Relaxed point defects in Bi2ZrO5 (Pnma)

Each is one defect in a periodic cell, named by the atoms that it adds and removes. Nearby atoms may have rearranged, and its site needn't be the most stable one. Unless it was free, the lattice is the bulk crystal's, which may come from another functional.

One O vacancy (Bi32O79Zr16, charge +2), relaxed in r2SCAN:
127
Lattice="0 0 -12.5603 9.943 6.8454 -6.2801 9.943 -6.8454 -6.2801" pbc="T T T"
Bi 16.562 -0.114 -22.001
O 14.887 1.658 -21.509
O 19.252 -0.132 -20.946
O 16.979 1.714 -19.885
O 14.052 -3.233 -19.753
O 14.035 -0.227 -19.787
O 14.07 3.599 -19.832
O 16.774 -1.66 -19.65
Zr 14.89 1.668 -19.292
Bi 11.747 -0.236 -18.972
Bi 11.616 -3.611 -18.656
Bi 11.689 3.198 -18.667
Bi 17.956 0.155 -18.613
O 10 -1.693 -18.358
Zr 14.937 -1.699 -18.427
O 13.047 1.703 -17.997
O 15.78 0.208 -17.905
O 12.852 -1.739 -17.785
O 10.371 6.448 -17.34
O 7.876 -1.688 -16.765
O 10.77 0.219 -16.686
O 10.681 3.306 -16.713
O 7.943 5.125 -16.73
O 8.158 -5.258 -16.643
O 10.729 -3.624 -16.638
O 8.085 1.639 -16.609
O 14.974 -1.762 -16.195
Zr 9.951 -1.644 -16.12
Bi 6.649 -3.475 -15.905
Bi 6.714 3.33 -15.875
Zr 9.924 5.146 -15.842
Bi 6.677 -0.084 -15.742
Bi 13.174 0.146 -15.722
Bi 13.194 -3.252 -15.525
Bi 13.231 3.555 -15.526
Bi 16.685 -0.375 -15.372
Zr 9.909 1.661 -15.334
Zr 9.854 -5.032 -15.203
O 4.878 1.758 -15.23
O 14.827 1.797 -15.201
O 11.901 -5.246 -14.815
O 9.035 -3.169 -14.763
O 11.793 -1.617 -14.843
O 11.79 5.245 -14.766
O 19.089 -0.264 -14.687
O 9.083 -0.196 -14.74
O 11.982 1.735 -14.71
O 9.042 3.572 -14.709
O 16.65 -1.788 -13.578
O 14.158 -0.209 -13.612
O 7.003 1.692 -13.612
O 16.982 1.711 -13.565
O 14.022 -3.253 -13.476
O 6.793 -1.649 -13.461
O 4.159 -0.227 -13.546
O 14.046 3.609 -13.487
O 9.889 1.713 -13.069
O 9.871 -4.967 -13.037
Zr 4.952 1.668 -12.994
Zr 14.929 1.686 -12.95
Bi 1.985 -0.186 -12.82
Bi 8.192 -3.28 -12.709
Bi 8.206 3.534 -12.679
Bi 11.601 -0.201 -12.602
Bi 8.137 0.123 -12.545
Bi 11.624 -3.609 -12.351
Bi 11.647 3.187 -12.393
Bi 18.386 0.278 -12.287
Zr 5.02 -1.717 -12.18
Zr 14.909 -1.691 -12.195
O 10.005 5.056 -12.067
O 10.053 -1.781 -12.04
O 3.054 1.547 -11.756
O 5.809 -3.668 -11.651
O 13.088 1.585 -11.665
O 2.958 -1.763 -11.593
O 5.83 0.182 -11.582
O 15.743 0.187 -11.553
O 5.782 3.174 -11.636
O 12.883 -1.661 -11.529
O 7.915 -1.72 -10.483
O 10.811 0.183 -10.413
O 10.788 3.188 -10.371
O 7.883 5.154 -10.433
O 8.129 -5.274 -10.319
O 10.807 -3.638 -10.331
O 8.119 1.578 -10.319
O 5.057 -1.773 -9.928
O 15.001 -1.755 -9.934
Zr 9.964 -1.725 -9.802
Zr 9.976 5.135 -9.817
Bi 6.668 -3.731 -9.618
Bi 13.131 0.232 -9.564
Bi 6.665 3.142 -9.629
Bi 6.76 -0.286 -9.36
Bi 3.371 0.128 -9.427
Bi 13.19 3.635 -9.282
Bi 13.213 -3.206 -9.207
Zr 9.917 1.685 -9.051
Zr 9.906 -5.199 -9.042
O 4.882 1.751 -8.904
O 11.78 5.162 -8.598
O 9.081 -3.255 -8.514
O 11.748 -1.619 -8.492
O 9.079 3.594 -8.525
O 11.993 -5.161 -8.426
O 9.079 -0.24 -8.442
O 11.993 1.724 -8.396
O 4.149 -0.19 -7.332
O 7.05 1.794 -7.296
O 6.784 -1.633 -7.21
O 9.876 -5.091 -6.781
O 9.858 1.697 -6.833
Zr 4.942 1.691 -6.651
Bi 8.177 -3.247 -6.501
Bi 8.13 3.53 -6.515
Bi 1.568 -0.259 -6.435
Bi 8.318 0.14 -6.271
Zr 4.965 -1.694 -5.933
O 5.837 -3.613 -5.382
O 3.18 1.632 -5.351
O 5.906 3.256 -5.383
O 2.907 -1.654 -5.307
O 5.741 0.217 -5.295
O 0.852 0.195 -4.15
O 5.059 -1.783 -3.693
Bi 3.207 0.295 -3.449

One Zr vacancy (Bi32O80Zr15, charge -4), loosely relaxed in r2SCAN:
127
Lattice="0 0 -12.5603 9.943 6.8454 -6.2801 9.943 -6.8454 -6.2801" pbc="T T T"
Bi 16.613 -0.004 -22.069
O 14.842 1.71 -21.453
O 19.076 -0.206 -20.987
O 14.078 -3.22 -19.809
O 14.095 -0.209 -19.82
O 16.969 1.71 -19.847
O 14.095 3.63 -19.815
O 16.783 -1.667 -19.695
Zr 14.892 1.709 -19.226
Bi 18.217 0.004 -18.925
Bi 11.598 0.009 -18.768
Bi 11.597 3.396 -18.758
Bi 11.689 -3.427 -18.697
Zr 14.933 -1.699 -18.458
O 10.038 -1.757 -18.28
O 10.039 5.168 -18.279
O 13.035 1.704 -18.03
O 12.879 -1.725 -17.811
O 15.722 0.207 -17.85
O 7.913 -1.763 -16.694
O 10.773 0.215 -16.693
O 10.78 3.205 -16.687
O 7.913 5.18 -16.692
O 10.794 -3.656 -16.64
O 8.095 1.704 -16.567
O 8.089 -5.14 -16.514
O 14.981 -1.743 -16.223
Zr 9.983 -1.72 -16.082
Zr 9.983 5.142 -16.083
Bi 6.673 -3.434 -15.799
Bi 6.694 -0.033 -15.817
Bi 16.642 -0.03 -15.78
Bi 6.696 3.439 -15.832
Bi 13.183 -0.008 -15.612
Bi 13.178 3.435 -15.6
Bi 13.269 -3.437 -15.516
Zr 9.94 -5.136 -15.291
Zr 9.907 1.709 -15.327
O 4.881 1.707 -15.181
O 14.851 1.71 -15.169
O 11.771 -1.645 -14.88
O 11.766 5.07 -14.874
O 9.1 3.622 -14.756
O 9.128 -3.219 -14.713
O 9.107 -0.203 -14.747
O 19.008 -0.208 -14.712
O 11.988 1.711 -14.699
O 12.014 -5.134 -14.587
O 7.028 1.71 -13.61
O 16.963 1.711 -13.57
O 13.942 -3.038 -13.52
O 16.762 -1.668 -13.476
O 4.136 -0.207 -13.531
O 14.053 -0.177 -13.535
O 14.048 3.591 -13.527
O 6.843 -1.739 -13.412
O 9.867 -5.13 -13.083
O 9.872 1.716 -13.105
Zr 4.959 1.708 -12.965
Zr 14.883 1.707 -12.95
Bi 8.277 -3.408 -12.652
Bi 8.204 0.001 -12.66
Bi 8.205 3.439 -12.675
Bi 18.167 -0.004 -12.649
Bi 11.653 -0.028 -12.466
Bi 11.653 3.425 -12.454
Bi 11.791 -3.501 -12.438
Bi 1.749 -0.014 -12.428
Zr 14.926 -1.771 -12.202
Zr 4.991 -1.718 -12.176
O 9.991 -1.685 -12.043
O 9.993 5.092 -12.043
O 3.14 1.703 -11.751
O 13.055 1.697 -11.707
O 5.863 3.246 -11.652
O 5.78 -3.627 -11.573
O 5.867 0.181 -11.648
O 15.738 0.189 -11.583
O 2.937 -1.699 -11.527
O 12.845 -1.689 -11.462
O 7.889 -1.734 -10.466
O 7.889 5.153 -10.465
O 0.845 0.232 -10.367
O 10.788 0.217 -10.396
O 8.097 1.708 -10.356
O 10.792 3.204 -10.387
O 10.735 -3.601 -10.343
O 8.075 -5.137 -10.249
O 5.041 -1.672 -9.944
O 14.954 -1.72 -9.907
Zr 9.951 -1.694 -9.822
Zr 9.952 5.117 -9.824
Bi 6.698 -3.411 -9.511
Bi 6.664 0.068 -9.515
Bi 6.661 3.337 -9.531
Bi 13.172 -3.418 -9.32
Bi 13.169 -0.005 -9.335
O 4.975 1.708 -9.313
Bi 13.171 3.46 -9.322
Bi 3.331 0.02 -9.244
Zr 9.904 -5.135 -9.024
Zr 9.868 1.71 -8.982
O 11.793 -1.699 -8.56
O 11.79 5.131 -8.562
O 9.15 -0.227 -8.466
O 9.147 3.649 -8.471
O 11.978 -5.132 -8.372
O 9.062 -3.215 -8.44
O 11.972 1.713 -8.395
O 7.382 1.713 -7.608
O 6.818 -1.734 -7.194
O 4.002 -0.394 -7.247
O 9.849 -5.129 -6.805
O 9.976 1.714 -6.74
Bi 8.223 -3.399 -6.381
Bi 8.08 0.041 -6.384
Bi 8.084 3.405 -6.403
Bi 1.843 0.047 -6.176
Zr 4.983 -1.652 -5.92
O 5.801 -3.61 -5.309
O 6.031 0.039 -5.311
O 6.034 3.384 -5.322
O 2.902 -1.738 -5.183
O 2.873 1.689 -5.154
O 0.781 0.179 -4.071
O 5.01 -1.708 -3.625
Bi 3.225 0.032 -3.058

One Bi vacancy (Bi31O80Zr16, charge -3), loosely relaxed in r2SCAN:
127
Lattice="0 0 -12.5603 9.943 6.8454 -6.2801 9.943 -6.8454 -6.2801" pbc="T T T"
Bi 16.623 0.05 -22.088
O 14.84 1.68 -21.438
O 18.987 -0.204 -20.983
O 16.976 1.692 -19.866
O 14.09 -3.258 -19.816
O 14.094 -0.255 -19.832
O 14.082 3.613 -19.822
O 16.774 -1.71 -19.67
Zr 14.872 1.676 -19.207
Bi 18.183 0 -18.911
Bi 11.651 3.668 -18.777
Bi 11.658 -3.629 -18.681
Bi 11.668 0 -18.747
Zr 14.916 -1.724 -18.437
O 10.012 -1.71 -18.301
O 9.932 5.06 -18.335
O 13.098 1.643 -17.995
O 12.868 -1.733 -17.817
O 15.746 0.173 -17.844
O 7.88 -1.7 -16.723
O 10.773 0.242 -16.693
O 7.872 5.13 -16.719
O 10.745 -3.63 -16.642
O 10.799 3.268 -16.638
O 8.073 -5.098 -16.536
O 8.096 1.736 -16.539
O 14.989 -1.754 -16.208
Zr 9.966 -1.69 -16.104
Zr 9.95 5.158 -16.086
Bi 6.699 -3.377 -15.801
Bi 6.657 0.048 -15.793
Bi 6.69 3.446 -15.808
Bi 16.674 -0.072 -15.721
Bi 13.212 0.177 -15.663
Bi 13.218 -3.259 -15.575
Bi 13.179 3.659 -15.589
Zr 9.885 -5.135 -15.28
Zr 9.93 1.738 -15.318
O 4.888 1.671 -15.176
O 14.877 1.721 -15.18
O 11.779 -1.635 -14.86
O 11.764 5.213 -14.86
O 11.983 -5.138 -14.729
O 9.076 -3.189 -14.724
O 9.12 -0.187 -14.731
O 19.057 -0.224 -14.718
O 11.988 1.704 -14.662
O 9.084 3.646 -14.728
O 7.006 1.69 -13.57
O 16.985 1.715 -13.569
O 14.103 -3.192 -13.526
O 4.219 -0.243 -13.5
O 14.08 -0.179 -13.544
O 14.103 3.656 -13.5
O 6.843 -1.714 -13.385
O 16.804 -1.669 -13.377
O 9.892 -5.12 -13.093
O 9.87 1.727 -13.095
Zr 14.936 1.729 -12.951
Zr 4.957 1.684 -12.931
Bi 8.205 -3.416 -12.661
Bi 8.212 3.445 -12.655
Bi 8.249 -0.002 -12.647
Bi 18.488 0.032 -12.611
Bi 11.657 -3.444 -12.46
Bi 11.708 -0.015 -12.507
Bi 11.662 3.395 -12.46
Zr 4.984 -1.742 -12.169
Zr 14.98 -1.679 -12.184
O 10.004 -1.711 -12.051
O 10.007 5.098 -12.052
O 13.058 1.709 -11.717
O 5.837 -3.667 -11.612
O 15.692 0.245 -11.559
O 3.231 1.811 -11.56
O 5.852 3.212 -11.604
O 12.874 -1.701 -11.549
O 5.773 0.185 -11.544
O 2.992 -1.836 -11.425
O 7.868 -1.715 -10.47
O 10.769 -3.647 -10.421
O 10.773 0.194 -10.405
O 10.786 3.187 -10.406
O 7.91 5.13 -10.443
O 8.101 -5.205 -10.256
O 0.748 0.234 -10.341
O 8.077 1.667 -10.259
O 14.996 -1.705 -9.95
O 5.07 -1.78 -9.932
Bi 2.933 0.26 -9.913
Zr 9.942 -1.711 -9.828
Zr 9.98 5.116 -9.842
Bi 6.693 -3.5 -9.533
Bi 6.578 -0.073 -9.467
Bi 6.692 3.317 -9.523
Bi 13.204 -3.474 -9.32
Bi 13.18 -0.072 -9.339
Bi 13.194 3.344 -9.34
Zr 9.943 -5.155 -9.051
Zr 9.91 1.678 -9.029
O 4.905 1.739 -8.94
O 11.799 -1.742 -8.618
O 9.084 -3.212 -8.505
O 9.11 -0.242 -8.458
O 9.114 3.613 -8.466
O 11.776 5.002 -8.538
O 11.994 -5.083 -8.367
O 12 1.68 -8.417
O 7.009 1.687 -7.348
O 6.8 -1.678 -7.147
O 4.121 -0.179 -7.139
O 9.847 -5.058 -6.86
O 9.857 1.677 -6.84
Zr 4.951 1.698 -6.712
Bi 8.222 -3.396 -6.423
Bi 8.233 0.027 -6.381
Bi 8.224 3.466 -6.391
Bi 1.889 -0.032 -6.31
Zr 4.995 -1.661 -5.877
O 3.103 1.735 -5.469
O 5.82 -3.607 -5.291
O 5.871 0.247 -5.299
O 5.812 3.226 -5.317
O 2.907 -1.739 -5.236
O 0.858 0.166 -4.074
O 5.035 -1.658 -3.666
Bi 3.161 -0.084 -2.866

One interstitial O atom (Bi32O81Zr16, charge -2), loosely relaxed in r2SCAN:
129
Lattice="0 0 -12.5603 9.943 6.8454 -6.2801 9.943 -6.8454 -6.2801" pbc="T T T"
Bi 16.643 -0.038 -22.014
O 14.845 1.698 -21.451
O 19.052 -0.217 -20.984
O 14.178 -3.157 -19.944
O 16.964 1.703 -19.86
O 14.09 -0.237 -19.832
O 14.083 3.595 -19.799
O 16.819 -1.659 -19.704
Zr 14.887 1.659 -19.218
Bi 18.162 -0.003 -18.892
Bi 11.591 -0.099 -18.812
Bi 11.672 3.282 -18.716
Bi 11.863 -3.594 -18.549
Zr 14.867 -1.818 -18.404
O 10.021 -1.747 -18.295
O 9.939 4.956 -18.284
O 13.064 1.652 -17.985
O 15.721 0.165 -17.837
O 12.821 -1.452 -17.74
O 13.908 -3.642 -17.621
O 7.879 -1.718 -16.737
O 10.731 0.243 -16.708
O 7.864 5.141 -16.715
O 8.1 -5.16 -16.562
O 10.823 -3.624 -16.59
O 10.833 3.18 -16.636
O 8.054 1.695 -16.534
O 15.002 -1.752 -16.146
Zr 9.959 -1.695 -16.068
Zr 9.939 5.098 -16.099
Bi 6.695 -3.463 -15.867
Bi 16.598 -0.025 -15.768
Bi 6.664 3.368 -15.777
Bi 6.714 -0.027 -15.712
Bi 13.125 0.045 -15.676
Bi 13.179 3.475 -15.595
Bi 13.286 -3.34 -15.489
Zr 9.922 -5.162 -15.302
Zr 9.909 1.691 -15.319
O 4.89 1.727 -15.187
O 14.878 1.739 -15.185
O 11.792 5.153 -14.879
O 11.664 -1.452 -14.763
O 9.002 -0.216 -14.763
O 9.098 3.599 -14.789
O 11.956 -5.252 -14.69
O 9.083 -3.231 -14.746
O 19.091 -0.19 -14.697
O 12.005 1.728 -14.668
O 4.258 -0.249 -13.605
O 7.014 1.681 -13.606
O 16.979 1.722 -13.599
O 14.073 -0.178 -13.502
O 14.069 3.648 -13.542
O 14.173 -3.194 -13.413
O 6.818 -1.699 -13.396
O 16.767 -1.626 -13.389
O 9.883 -5.108 -13.083
O 9.89 1.625 -13.136
Zr 14.895 1.728 -12.958
Zr 4.909 1.759 -12.775
Bi 8.191 -3.402 -12.688
Bi 8.23 3.473 -12.682
Bi 1.562 -0.205 -12.619
Bi 8.218 0.053 -12.628
Bi 18.086 0.11 -12.596
Bi 11.691 -0.017 -12.523
Bi 11.632 -3.421 -12.425
Bi 11.682 3.416 -12.436
Zr 4.971 -1.708 -12.205
Zr 14.949 -1.682 -12.141
O 10.031 -1.701 -12.042
O 10.04 5.203 -12.024
O 2.939 1.225 -11.859
O 13.083 1.766 -11.714
O 6.228 3.273 -11.708
O 5.825 -3.644 -11.604
O 2.888 -1.736 -11.584
O 15.805 0.254 -11.58
O 12.859 -1.711 -11.519
O 5.78 0.248 -11.547
O 0.759 0.144 -10.46
O 10.764 -3.61 -10.402
O 7.887 -1.665 -10.444
O 10.757 0.23 -10.385
O 10.771 3.237 -10.397
O 7.918 5.164 -10.449
O 8.078 -5.142 -10.25
O 8.112 1.66 -10.263
O 5.042 -1.723 -9.984
O 14.978 -1.658 -9.946
Zr 9.969 -1.665 -9.81
Zr 9.987 5.185 -9.81
Bi 6.777 3.393 -9.554
Bi 6.68 -3.471 -9.541
Bi 6.675 -0.051 -9.475
Bi 3.185 0.04 -9.435
Bi 13.196 -3.406 -9.327
Bi 13.198 0.004 -9.327
Bi 13.204 3.445 -9.307
Zr 9.931 -5.131 -9.022
Zr 9.92 1.715 -9.033
O 4.821 1.798 -8.894
O 11.792 -1.683 -8.58
O 11.809 5.127 -8.589
O 9.102 -3.185 -8.485
O 9.063 3.652 -8.489
O 12.009 -5.116 -8.396
O 9.11 -0.193 -8.412
O 11.988 1.733 -8.389
O 4.147 -0.19 -7.263
O 6.984 1.68 -7.332
O 6.831 -1.637 -7.141
O 9.883 -5.066 -6.806
O 9.823 1.792 -6.815
Zr 4.947 1.709 -6.642
Bi 8.338 -3.326 -6.423
Bi 8.217 3.509 -6.395
Bi 8.166 0.08 -6.332
Bi 1.738 0.007 -6.206
Zr 5.002 -1.68 -5.907
O 3.116 1.715 -5.421
O 5.811 -3.608 -5.344
O 2.923 -1.724 -5.269
O 5.816 0.219 -5.288
O 5.831 3.227 -5.262
O 0.836 0.248 -4.107
O 5.032 -1.723 -3.679
Bi 3.328 0.045 -3.041

One interstitial Zr atom (Bi32O80Zr17, charge +4), loosely relaxed in r2SCAN:
129
Lattice="0 0 -12.5603 9.943 6.8454 -6.2801 9.943 -6.8454 -6.2801" pbc="T T T"
Bi 16.643 -0.145 -22.111
O 14.84 1.749 -21.479
O 19.068 -0.245 -21.032
O 16.987 1.707 -19.951
O 14.021 -3.161 -19.934
O 14.062 -0.2 -19.849
O 14.031 3.626 -19.789
O 16.75 -1.715 -19.698
Zr 14.899 1.701 -19.287
Bi 18.17 -0.005 -18.988
Bi 11.691 -3.471 -18.775
Bi 11.677 -0.071 -18.762
Bi 11.743 3.324 -18.696
Zr 14.923 -1.646 -18.523
O 10.01 -1.786 -18.279
O 10.014 5.043 -18.318
O 13.079 1.64 -18.001
O 15.762 0.256 -17.941
O 12.89 -1.702 -17.808
O 7.906 5.074 -16.76
O 8.135 -5.24 -16.655
O 10.865 -3.666 -16.67
O 7.872 -1.695 -16.702
O 10.701 0.186 -16.715
O 8.147 1.68 -16.625
O 10.806 3.189 -16.644
O 15.032 -1.581 -16.174
Zr 9.97 -1.763 -16.078
Zr 9.991 5.113 -16.083
Bi 6.721 -3.624 -15.898
Bi 16.686 0.274 -15.892
Bi 6.637 3.295 -15.864
Bi 13.134 -3.413 -15.627
Bi 6.548 -0.271 -15.611
Bi 13.242 -0.025 -15.611
Bi 13.203 3.395 -15.569
Zr 9.972 -5.19 -15.381
O 4.894 1.738 -15.356
Zr 9.969 1.679 -15.3
O 14.83 1.692 -15.192
O 11.811 -1.753 -14.867
O 11.827 5.145 -14.852
O 9.107 -3.286 -14.806
O 19.085 -0.107 -14.763
O 12.041 -5.168 -14.706
O 9.132 -0.244 -14.699
O 9.12 3.593 -14.733
O 11.986 1.668 -14.638
O 4.075 -0.235 -13.712
O 14.178 -3.238 -13.6
O 16.981 1.713 -13.632
O 6.788 -1.669 -13.468
O 16.766 -1.643 -13.491
O 14.051 -0.212 -13.519
O 14.038 3.593 -13.515
O 6.889 1.734 -13.415
Zr 4.754 1.718 -13.278
O 9.9 -5.149 -13.126
O 9.834 1.692 -13.073
Zr 14.924 1.701 -12.956
Bi 8.221 -3.464 -12.746
Bi 8.327 -0.068 -12.66
Bi 8.277 3.462 -12.721
Bi 1.76 -0.062 -12.552
Bi 18.223 0.212 -12.641
Bi 11.644 -3.469 -12.511
Bi 11.712 0.006 -12.502
Bi 11.687 3.372 -12.419
Zr 4.969 -1.742 -12.225
Zr 14.899 -1.717 -12.173
O 9.994 -1.675 -12.064
O 9.986 5.148 -12.042
O 3.089 1.664 -11.844
O 5.855 -3.629 -11.68
O 5.511 0.224 -11.679
O 13.072 1.689 -11.689
O 12.867 -1.737 -11.563
O 15.783 0.17 -11.618
O 5.519 3.226 -11.629
O 2.933 -1.68 -11.544
Zr 6.156 1.7 -10.599
O 8.177 -5.053 -10.417
O 10.818 -3.596 -10.439
O 7.91 -1.72 -10.378
O 0.863 0.151 -10.435
O 10.796 0.252 -10.396
O 10.757 3.24 -10.353
O 7.88 5.235 -10.374
O 8.103 1.709 -10.234
O 14.998 -1.758 -9.976
O 5.042 -1.804 -9.948
Zr 10.01 -1.675 -9.849
Zr 9.979 5.195 -9.826
Bi 6.673 -3.413 -9.641
Bi 13.146 -3.286 -9.424
Bi 3.288 -0.106 -9.37
Bi 13.159 0.114 -9.371
Bi 13.185 3.508 -9.294
Zr 9.966 -5.086 -9.076
O 4.989 1.68 -8.98
Zr 9.91 1.743 -9.019
Bi 6.738 4.038 -8.979
Bi 6.995 -0.373 -8.776
O 11.805 -1.653 -8.625
O 11.781 5.206 -8.624
O 9.169 -3.179 -8.472
O 12.02 -5.117 -8.426
O 9.137 -0.205 -8.42
O 11.965 1.716 -8.362
O 9.058 3.707 -8.416
O 4.236 -0.239 -7.296
O 6.811 -1.732 -7.171
O 7.037 1.538 -7.229
O 9.883 -5.063 -6.801
O 9.858 1.794 -6.727
Zr 4.975 1.686 -6.642
Bi 8.336 -3.28 -6.431
Bi 1.697 -0.023 -6.29
Bi 8.415 3.579 -6.25
Zr 4.964 -1.731 -5.873
Bi 8.286 0.315 -5.837
O 3.102 1.684 -5.519
O 5.805 -3.639 -5.361
O 5.815 3.205 -5.352
O 2.92 -1.713 -5.266
O 5.82 0.143 -5.242
O 0.875 0.239 -4.174
O 5.022 -1.789 -3.632
Bi 3.144 0.061 -3.224

One interstitial Bi atom (Bi33O80Zr16, charge +5), loosely relaxed in r2SCAN:
129
Lattice="0 0 -12.5603 9.943 6.8454 -6.2801 9.943 -6.8454 -6.2801" pbc="T T T"
Bi 16.702 0.068 -22.137
O 14.869 1.956 -21.578
O 18.953 -0.257 -21.066
Zr 13.968 -1.69 -20.531
O 14.063 -3.546 -19.923
O 13.973 0.2 -19.918
O 16.188 -1.66 -19.802
O 16.938 1.739 -19.847
O 14.042 3.729 -19.774
Zr 14.897 1.875 -19.213
Bi 18.253 -0.114 -19.021
Bi 11.618 -3.484 -18.805
Bi 11.671 3.513 -18.756
Bi 11.681 0.171 -18.667
O 10.162 -1.688 -18.347
O 9.987 5.15 -18.253
O 13.269 -1.701 -18.201
Bi 15.398 -1.73 -17.854
O 13.06 1.878 -17.907
O 15.675 0.354 -17.709
O 7.999 -1.794 -16.809
O 10.813 -3.655 -16.716
O 10.761 3.179 -16.681
O 7.838 5.093 -16.702
O 8.143 -5.142 -16.592
O 10.832 0.178 -16.633
O 8.101 1.782 -16.592
Zr 9.973 -1.742 -16.108
Zr 9.944 5.058 -16.019
Bi 6.691 -0.003 -15.882
Bi 13.371 -3.808 -15.826
O 14.983 -1.707 -15.798
Bi 6.696 -3.396 -15.747
Bi 16.73 0.356 -15.673
Bi 13.226 3.209 -15.671
Bi 6.721 3.375 -15.614
Bi 13.25 -0.145 -15.464
Zr 9.952 -5.162 -15.349
Zr 9.932 1.71 -15.305
O 5.031 1.469 -15.241
O 14.826 1.674 -15.108
O 9.152 -0.22 -14.76
O 12.009 -5.109 -14.66
O 11.78 -1.74 -14.74
O 18.989 -0.191 -14.744
O 9.067 3.575 -14.717
O 11.744 5 -14.733
O 9.27 -3.259 -14.649
O 11.989 1.696 -14.629
O 16.986 1.677 -13.587
O 14.093 -3.301 -13.533
O 7.046 1.727 -13.543
O 14.052 3.599 -13.483
O 6.821 -1.836 -13.422
O 16.781 -1.825 -13.384
O 4.069 -0.232 -13.445
O 14.056 -0.21 -13.445
O 9.796 -5.331 -13.069
Bi 11.659 -3.11 -12.98
Zr 4.99 1.612 -12.962
O 9.88 1.674 -13.024
Zr 14.928 1.714 -12.919
Bi 8.206 -0.259 -12.745
Bi 18.233 -0.247 -12.657
Bi 8.214 -3.591 -12.554
Bi 11.69 3.653 -12.567
Bi 11.542 0.178 -12.513
Bi 1.757 0.014 -12.32
Bi 8.294 3.057 -12.314
Zr 14.921 -1.777 -12.149
Zr 4.999 -1.724 -12.106
O 10.078 -1.619 -12.068
O 10.001 5.263 -12.024
O 12.869 -1.842 -11.6
O 15.718 0.146 -11.569
O 5.88 0.169 -11.621
O 3.151 1.695 -11.584
O 13.08 1.79 -11.631
O 5.83 -3.571 -11.527
O 2.935 -1.716 -11.404
O 5.787 3.062 -11.405
O 7.668 5.148 -10.482
O 10.817 -3.611 -10.371
O 7.989 -1.668 -10.448
O 10.896 0.272 -10.381
O 8.21 1.78 -10.371
O 10.692 3.304 -10.437
O 8.15 -5.034 -10.283
O 0.876 0.141 -10.289
Bi 12.976 -3.719 -9.952
O 5.105 -1.622 -9.866
Zr 10.063 -1.684 -9.791
O 14.904 -1.717 -9.799
Zr 9.959 5.183 -9.801
Bi 13.185 0.573 -9.749
Bi 6.716 0.218 -9.608
Bi 6.792 -3.131 -9.357
Bi 13.179 3.682 -9.316
Bi 3.252 -0.282 -9.18
Zr 9.93 -5.088 -9
Zr 9.95 1.803 -9.035
Bi 6.874 3.642 -8.965
O 4.931 1.585 -8.87
O 12.01 -1.72 -8.592
O 9.22 -0.17 -8.488
O 11.995 1.885 -8.474
O 11.674 5.18 -8.511
O 12.001 -5.146 -8.434
O 9.155 -3.171 -8.426
O 9.068 3.671 -8.436
O 7.078 1.725 -7.266
O 6.851 -1.811 -7.204
O 4.155 -0.246 -7.164
O 9.94 -5.138 -6.775
O 9.95 1.727 -6.759
Zr 4.997 1.666 -6.626
Bi 8.295 -0.258 -6.48
Bi 8.214 -3.615 -6.241
Bi 1.704 0.17 -6.087
Bi 8.272 3.121 -6.003
Zr 5.009 -1.752 -5.898
O 5.916 0.136 -5.359
O 5.908 -3.653 -5.327
O 3.21 1.663 -5.333
O 2.936 -1.704 -5.204
O 5.796 3.186 -5.225
O 0.832 0.26 -4.074
O 5.115 -1.733 -3.667
Bi 3.249 0.014 -2.942
